Relaxed structures: Fm-3m Pd(110) on F-43m ThNiSn(110)

3 cells of Pd(110) on 1 of ThNiSn(110), with [1-1-2] along [1-10]; the film is strained by −3.1% and −3.1% in the plane and +4.3% along its normal. The learned potential PET-MAD placed the film on the substrate, for up to three pairs of terminations. DFT then relaxed up to 6 Å on each side of the interface, with the rest of the substrate held and the rest of the film rigid, and the same atoms of each slab alone.

The interface (Ni10Pd27Sn10Th10), relaxed in r2SCAN+rVV10:
57
Lattice="4.6261 0 0 0 6.5422 0 0 0 48" pbc="T T F"
Sn 2.307 0.121 6.947
Th 2.307 3.347 7.061
Ni 4.621 1.612 7.203
Th 4.623 0.032 9.277
Sn 0 3.307 9.315
Ni 2.309 4.886 9.3
Sn 2.313 0 11.623
Ni 0 1.636 11.623
Th 2.313 3.271 11.623
Th 0 0 13.936
Sn 0 3.271 13.936
Ni 2.313 4.907 13.936
Sn 2.313 0 16.249
Ni 0 1.636 16.249
Th 2.313 3.271 16.249
Th 0 0 18.562
Sn 0 3.271 18.562
Ni 2.313 4.907 18.562
Sn 2.313 0 20.875
Ni 0 1.636 20.875
Th 2.313 3.271 20.875
Th 0 0 23.188
Sn 0 3.271 23.188
Ni 2.313 4.907 23.188
Ni 0.005 1.622 25.439
Th 2.322 3.214 25.429
Sn 2.284 6.5 25.582
Sn 0.012 3.728 27.485
Ni 2.338 4.927 27.779
Th 4.484 0.454 28.078
Pd 3.369 2.696 29.509
Pd 2.068 0.379 29.66
Pd 0.512 4.763 29.787
Pd 4.312 0.444 31.107
Pd 1.209 2.562 31.103
Pd 2.797 4.773 31.176
Pd 3.526 2.587 32.54
Pd 1.992 0.413 32.566
Pd 0.464 4.768 32.577
Pd 4.302 0.407 34.001
Pd 1.216 2.583 33.99
Pd 2.767 4.765 33.999
Pd 1.99 0.402 35.432
Pd 3.532 2.583 35.432
Pd 0.448 4.764 35.432
Pd 4.303 0.402 36.843
Pd 1.219 2.583 36.843
Pd 2.761 4.763 36.843
Pd 1.991 0.405 38.279
Pd 3.533 2.585 38.279
Pd 0.449 4.766 38.279
Pd 4.305 0.402 39.735
Pd 1.221 2.583 39.735
Pd 2.763 4.764 39.735
Pd 1.993 0.4 41.099
Pd 3.535 2.581 41.099
Pd 0.451 4.762 41.099

The strained slab of Fm-3m Pd(110) alone (Pd27), relaxed in r2SCAN+rVV10:
27
Lattice="4.6261 0 0 0 6.5422 0 0 0 25.6" pbc="T T F"
Pd 1.97 0.389 7.127
Pd 3.512 2.57 7.127
Pd 0.428 4.751 7.127
Pd 4.282 0.389 8.484
Pd 1.198 2.57 8.484
Pd 2.74 4.751 8.484
Pd 1.969 0.389 9.936
Pd 3.511 2.57 9.936
Pd 0.427 4.751 9.936
Pd 4.282 0.389 11.371
Pd 1.198 2.57 11.371
Pd 2.74 4.751 11.371
Pd 1.969 0.389 12.803
Pd 3.511 2.57 12.803
Pd 0.427 4.751 12.803
Pd 4.282 0.389 14.214
Pd 1.198 2.57 14.214
Pd 2.74 4.75 14.214
Pd 1.97 0.392 15.651
Pd 3.512 2.572 15.651
Pd 0.428 4.753 15.651
Pd 4.284 0.389 17.106
Pd 1.2 2.57 17.106
Pd 2.742 4.751 17.106
Pd 1.972 0.387 18.471
Pd 3.514 2.568 18.471
Pd 0.429 4.748 18.471
